Relaxed structures from a DFT study of the reaction BH3 → BH2* + H* (dissociative adsorption) on bare W(110)

They can include metastable forms and reference structures, such as a clean host or a free molecule. Learned potentials proposed many of the starting structures, and made any amorphous part.

A slab (BH3W64), relaxed in r2SCAN+rVV10 with the first 32 atoms held:
68
Lattice="10.9511 0 0 -3.6504 10.3248 0 0 0 25" pbc="T T F"
W 0.913 1.291 6
W 3.65 1.291 6
W 6.388 1.291 6
W 9.126 1.291 6
W 0 3.872 6
W 2.738 3.872 6
W 5.475 3.872 6
W 8.213 3.872 6
W -0.913 6.453 6
W 1.825 6.453 6
W 4.563 6.453 6
W 7.301 6.453 6
W -1.825 9.034 6
W 0.913 9.034 6
W 3.65 9.034 6
W 6.388 9.034 6
W 0 0 8.235
W 2.738 0 8.235
W 5.476 0 8.235
W 8.213 0 8.235
W -0.913 2.581 8.235
W 1.825 2.581 8.235
W 4.563 2.581 8.235
W 7.301 2.581 8.235
W -1.825 5.162 8.235
W 0.913 5.162 8.235
W 3.65 5.162 8.235
W 6.388 5.162 8.235
W -2.738 7.744 8.235
W 0 7.744 8.235
W 2.738 7.744 8.235
W 5.475 7.744 8.235
W 0.912 1.292 10.483
W 3.65 1.277 10.463
W 6.382 1.293 10.483
W 9.125 1.291 10.476
W 0 3.874 10.472
W 2.741 3.861 10.481
W 5.47 3.876 10.481
W 8.21 3.877 10.483
W -0.909 6.452 10.477
W 1.829 6.451 10.477
W 4.575 6.453 10.481
W 7.314 6.458 10.463
W -1.824 9.034 10.484
W 0.915 9.032 10.477
W 3.648 9.033 10.472
W 6.386 9.035 10.483
W 2.743 0.002 12.635
W 8.214 0.001 12.642
W -0.912 2.58 12.642
W 1.813 2.583 12.625
W 7.343 2.552 12.633
W -1.816 5.159 12.641
W 0.9 5.164 12.645
W 0.001 7.743 12.638
W 8.213 7.738 12.635
W 2.733 7.755 12.645
W 5.47 7.755 12.625
W -3.644 10.32 12.644
W 1.832 10.317 12.641
W 4.579 2.567 12.682
W 3.599 5.199 12.682
W 6.407 5.152 12.682
B 4.963 4.235 14.219
H 4.813 3.048 14.643
H 6.031 4.773 14.643
H 3.95 4.954 14.584

A slab (BH3W64), relaxed in r2SCAN+rVV10 with the first 32 atoms held:
68
Lattice="10.9511 0 0 -3.6504 10.3248 0 0 0 25" pbc="T T F"
W 0.913 1.291 6
W 3.65 1.291 6
W 6.388 1.291 6
W 9.126 1.291 6
W 0 3.872 6
W 2.738 3.872 6
W 5.476 3.872 6
W 8.213 3.872 6
W -0.913 6.453 6
W 1.825 6.453 6
W 4.563 6.453 6
W 7.301 6.453 6
W -1.825 9.034 6
W 0.913 9.034 6
W 3.65 9.034 6
W 6.388 9.034 6
W 0 0 8.235
W 2.738 0 8.235
W 5.476 0 8.235
W 8.213 0 8.235
W -0.913 2.581 8.235
W 1.825 2.581 8.235
W 4.563 2.581 8.235
W 7.301 2.581 8.235
W -1.825 5.162 8.235
W 0.913 5.162 8.235
W 3.65 5.162 8.235
W 6.388 5.162 8.235
W -2.738 7.744 8.235
W 0 7.744 8.235
W 2.738 7.744 8.235
W 5.476 7.744 8.235
W 0.9 1.285 10.464
W 3.639 1.29 10.481
W 6.385 1.293 10.478
W 9.123 1.292 10.477
W 0.004 3.867 10.483
W 2.743 3.868 10.48
W 5.472 3.883 10.481
W 8.213 3.869 10.472
W -0.912 6.452 10.476
W 1.831 6.452 10.483
W 4.564 6.466 10.463
W 7.302 6.452 10.483
W -1.823 9.034 10.483
W 0.915 9.035 10.473
W 3.648 9.037 10.478
W 6.387 9.035 10.485
W 0 0.005 12.635
W 8.212 0.001 12.638
W 7.313 2.581 12.645
W 10.03 2.585 12.641
W -1.825 5.163 12.642
W 0.871 5.192 12.633
W 6.401 5.16 12.626
W -0.001 7.743 12.642
W 5.471 7.741 12.635
W 8.207 7.748 12.644
W 2.731 7.751 12.641
W -0.906 10.314 12.626
W 1.831 10.313 12.646
W 4.615 2.544 12.682
W 1.807 2.592 12.682
W 3.634 5.176 12.682
B 3.251 3.509 14.219
H 4.266 2.792 14.584
H 2.183 2.971 14.641
H 3.403 4.696 14.643

A slab (BH3W64), relaxed in r2SCAN+rVV10 with the first 32 atoms held:
68
Lattice="10.9511 0 0 -3.6504 10.3248 0 0 0 25" pbc="T T F"
W 0.913 1.291 6
W 3.65 1.291 6
W 6.388 1.291 6
W 9.126 1.291 6
W 0 3.872 6
W 2.738 3.872 6
W 5.475 3.872 6
W 8.213 3.872 6
W -0.913 6.453 6
W 1.825 6.453 6
W 4.563 6.453 6
W 7.301 6.453 6
W -1.825 9.034 6
W 0.913 9.034 6
W 3.65 9.034 6
W 6.388 9.034 6
W 0 0 8.235
W 2.738 0 8.235
W 5.476 0 8.235
W 8.213 0 8.235
W -0.913 2.581 8.235
W 1.825 2.581 8.235
W 4.563 2.581 8.235
W 7.301 2.581 8.235
W -1.825 5.162 8.235
W 0.913 5.162 8.235
W 3.65 5.162 8.235
W 6.388 5.162 8.235
W -2.738 7.744 8.235
W 0 7.744 8.235
W 2.738 7.744 8.235
W 5.475 7.744 8.235
W 0.919 1.284 10.489
W 3.651 1.29 10.476
W 6.383 1.297 10.484
W 9.125 1.292 10.476
W 0.005 3.867 10.478
W 2.747 3.869 10.481
W 5.482 3.882 10.466
W 8.217 3.871 10.479
W -0.911 6.448 10.48
W 1.826 6.453 10.474
W 4.561 6.458 10.483
W 7.301 6.453 10.484
W -1.83 9.024 10.469
W 0.908 9.038 10.484
W 3.645 9.038 10.477
W 6.385 9.032 10.479
W 8.192 0.014 12.637
W 7.323 2.583 12.632
W 0.918 5.149 12.637
W -1.82 5.156 12.642
W 3.642 5.171 12.628
W 6.39 5.168 12.638
W -2.735 7.741 12.641
W 0.01 7.721 12.632
W 2.731 7.756 12.641
W 5.48 7.752 12.638
W 7.294 10.304 12.647
W -0.908 2.584 12.651
W 1.845 2.583 12.68
W 4.576 2.6 12.689
W -0.908 10.28 12.689
W 1.833 10.322 12.658
H 0.356 1.667 13.743
B 3.638 1.295 14.126
H 3.043 0.397 14.742
H 4.287 2.162 14.733

A slab (BH3W64), relaxed in r2SCAN+rVV10 with the first 32 atoms held:
68
Lattice="10.9511 0 0 -3.6504 10.3248 0 0 0 25" pbc="T T F"
W 0.913 1.291 6
W 3.65 1.291 6
W 6.388 1.291 6
W 9.126 1.291 6
W 0 3.872 6
W 2.738 3.872 6
W 5.475 3.872 6
W 8.213 3.872 6
W -0.913 6.453 6
W 1.825 6.453 6
W 4.563 6.453 6
W 7.301 6.453 6
W -1.825 9.034 6
W 0.913 9.034 6
W 3.65 9.034 6
W 6.388 9.034 6
W 0 0 8.235
W 2.738 0 8.235
W 5.476 0 8.235
W 8.213 0 8.235
W -0.913 2.581 8.235
W 1.825 2.581 8.235
W 4.563 2.581 8.235
W 7.301 2.581 8.235
W -1.825 5.162 8.235
W 0.913 5.162 8.235
W 3.65 5.162 8.235
W 6.388 5.162 8.235
W -2.738 7.744 8.235
W 0 7.744 8.235
W 2.738 7.744 8.235
W 5.475 7.744 8.235
W 0.907 1.283 10.466
W 3.642 1.295 10.486
W 6.381 1.295 10.484
W 9.122 1.291 10.482
W 0.006 3.866 10.486
W 2.738 3.872 10.476
W 5.469 3.878 10.486
W 8.216 3.871 10.473
W -0.906 6.448 10.478
W 1.832 6.449 10.486
W 4.568 6.461 10.466
W 7.307 6.452 10.481
W -1.822 9.029 10.481
W 0.915 9.032 10.473
W 3.649 9.038 10.482
W 6.389 9.034 10.484
W 10.016 2.571 12.633
W -1.811 5.147 12.637
W 6.4 5.168 12.629
W -2.73 7.738 12.642
W 0.019 7.735 12.637
W 5.485 7.745 12.64
W 2.74 7.768 12.633
W -3.648 10.316 12.64
W -0.914 10.312 12.629
W 4.584 10.31 12.641
W 5.47 0.005 12.661
W 1.811 2.556 12.693
W 4.549 2.591 12.668
W 7.294 2.585 12.661
W 0.908 5.165 12.658
W 3.669 5.185 12.693
H 5.837 1.68 13.757
B 2.739 3.871 14.127
H 2.097 3.002 14.737
H 3.345 4.766 14.738

A slab (BH3W64), relaxed in r2SCAN+rVV10 with the first 32 atoms held:
68
Lattice="10.9511 0 0 -3.6504 10.3248 0 0 0 25" pbc="T T F"
W 0.913 1.291 6
W 3.65 1.291 6
W 6.388 1.291 6
W 9.126 1.291 6
W 0 3.872 6
W 2.738 3.872 6
W 5.476 3.872 6
W 8.213 3.872 6
W -0.913 6.453 6
W 1.825 6.453 6
W 4.563 6.453 6
W 7.301 6.453 6
W -1.825 9.034 6
W 0.913 9.034 6
W 3.65 9.034 6
W 6.388 9.034 6
W 0 0 8.235
W 2.738 0 8.235
W 5.476 0 8.235
W 8.213 0 8.235
W -0.913 2.581 8.235
W 1.825 2.581 8.235
W 4.563 2.581 8.235
W 7.301 2.581 8.235
W -1.825 5.162 8.235
W 0.913 5.162 8.235
W 3.65 5.162 8.235
W 6.388 5.162 8.235
W -2.738 7.744 8.235
W 0 7.744 8.235
W 2.738 7.744 8.235
W 5.476 7.744 8.235
W 0.919 1.284 10.489
W 3.65 1.29 10.476
W 6.383 1.297 10.484
W 9.125 1.292 10.476
W 0.006 3.866 10.479
W 2.747 3.869 10.481
W 5.481 3.881 10.466
W 8.218 3.872 10.48
W -0.91 6.448 10.48
W 1.826 6.453 10.474
W 4.561 6.458 10.483
W 7.301 6.452 10.484
W -1.831 9.024 10.468
W 0.908 9.038 10.484
W 3.645 9.038 10.478
W 6.385 9.032 10.479
W 8.192 0.014 12.637
W 7.323 2.584 12.632
W 0.918 5.148 12.637
W -1.819 5.156 12.642
W 3.642 5.171 12.628
W 6.39 5.168 12.638
W -2.736 7.741 12.641
W 0.009 7.722 12.632
W 2.731 7.755 12.64
W 5.481 7.75 12.638
W 7.294 10.304 12.647
W -0.908 2.584 12.651
W 1.845 2.582 12.681
W 4.576 2.601 12.69
W -0.909 10.281 12.689
W 1.833 10.322 12.658
H 0.355 1.668 13.744
B 3.635 1.297 14.126
H 3.05 0.391 14.741
H 4.295 2.157 14.732
